Relaxed point defects in Sc3Ge2 (P4/mbm)

Each is one defect in a periodic cell, named by the atoms that it adds and removes. Nearby atoms may have rearranged, and its site needn't be the most stable one. Unless it was free, the lattice is the bulk crystal's, which may come from another functional.

One interstitial F atom (FGe8Sc12), relaxed in r2SCAN with the lattice free:
21
Lattice="0 0 -7.9262 -7.1271 0.0025 19.8155 -0.0025 7.1295 -19.8155" pbc="T T T"
Sc -2.39 5.974 -17.876
Ge -0.97 4.542 -15.886
Sc -2.384 5.981 -13.912
Ge -0.97 4.542 -11.939
Ge -4.546 6.249 -11.949
Sc -1.194 2.363 -9.949
Sc -3.602 3.612 -7.857
Ge -4.546 6.249 -7.949
Sc -1.226 2.389 -5.986
Sc -3.602 3.612 -4.115
Sc -0.04 0.037 -4.005
F -3.642 3.734 -2.023
Sc -5.964 4.829 -2.023
Sc -0.04 0.037 -0.041
Ge -2.663 0.985 -0.046
Sc -5.982 4.825 1.94
Ge -2.663 0.985 3.926
Ge -6.227 2.663 3.917
Sc -4.845 1.208 5.903
Ge -6.227 2.663 7.89
Sc -4.816 1.226 9.866
